Relaxed surfaces of Nb9C6Se6Na (P-31m)

Miller indices refer to the conventional cell with roughly a = 5.6 Å, c = 13.3 Å. A slab's termination, or an adsorbate's site, needn't be the most stable one. Unless it was free, the lattice is the bulk crystal's, which may come from another functional.

A (0001) slab with O added as an adsorbate (C12Na2Nb18OSe12), relaxed in r2SCAN with the first 37 atoms held:
45
Lattice="5.6243 0 0 0 9.7416 0 0 0 28.0997" pbc="T T F"
Na 0.005 0 6.478
Se 3.717 0 8.484
Se 0.944 1.657 8.49
Se 3.755 3.258 8.472
Se 0.943 4.871 8.476
Se 3.755 6.484 8.472
Se 0.944 8.085 8.49
Nb 1.863 0 10.296
Nb 4.678 1.633 10.292
Nb 1.885 3.263 10.292
Nb 4.687 4.871 10.289
Nb 1.885 6.479 10.292
Nb 4.678 8.109 10.292
C 3.735 0 11.507
C 0.934 1.625 11.511
C 3.754 3.246 11.52
C 0.947 4.871 11.523
C 3.754 6.496 11.52
C 0.934 8.116 11.511
Nb 5.606 0 12.793
Nb 2.803 1.623 12.803
Nb 0.009 3.247 12.796
Nb 2.83 4.871 12.807
Nb 0.009 6.494 12.796
Nb 2.803 8.118 12.803
C 1.865 0 14.077
C 4.683 1.625 14.08
C 1.879 3.245 14.088
C 4.702 4.871 14.092
C 1.879 6.496 14.088
C 4.683 8.117 14.08
Nb 3.749 0 15.311
Nb 0.927 1.608 15.308
Nb 3.758 3.238 15.308
Nb 0.949 4.871 15.304
Nb 3.758 6.503 15.308
Nb 0.927 8.133 15.308
Se 4.685 4.871 17.025
Se 1.871 0 17.124
Se 4.688 1.613 17.13
Se 1.883 3.218 17.114
Se 1.883 6.524 17.114
Se 4.688 8.129 17.13
O 4.705 4.871 18.728
Na 1.235 4.871 19.333

A (0001) slab with O added as an adsorbate (C12Na2Nb18OSe12), relaxed in HSE06+D4 with the first 37 atoms held:
45
Lattice="5.6243 0 0 0 9.7416 0 0 0 28.0997" pbc="T T F"
Na 0.005 0 6.478
Se 3.717 0 8.484
Se 0.944 1.657 8.49
Se 3.755 3.258 8.472
Se 0.943 4.871 8.476
Se 3.755 6.484 8.472
Se 0.944 8.085 8.49
Nb 1.863 0 10.296
Nb 4.678 1.633 10.292
Nb 1.885 3.263 10.292
Nb 4.687 4.871 10.289
Nb 1.885 6.479 10.292
Nb 4.678 8.109 10.292
C 3.735 0 11.507
C 0.934 1.625 11.511
C 3.754 3.246 11.52
C 0.947 4.871 11.523
C 3.754 6.496 11.52
C 0.934 8.116 11.511
Nb 5.606 0 12.793
Nb 2.803 1.623 12.803
Nb 0.009 3.247 12.796
Nb 2.83 4.871 12.807
Nb 0.009 6.494 12.796
Nb 2.803 8.118 12.803
C 1.865 0 14.077
C 4.683 1.625 14.08
C 1.879 3.245 14.088
C 4.702 4.871 14.092
C 1.879 6.496 14.088
C 4.683 8.117 14.08
Nb 3.749 0 15.311
Nb 0.927 1.608 15.308
Nb 3.758 3.238 15.308
Nb 0.949 4.871 15.304
Nb 3.758 6.503 15.308
Nb 0.927 8.133 15.308
Se 4.686 4.871 16.995
Se 1.869 0 17.096
Se 4.687 1.614 17.101
Se 1.883 3.218 17.082
Se 1.883 6.523 17.082
Se 4.687 8.128 17.101
O 4.708 4.871 18.687
Na 1.224 4.871 19.293
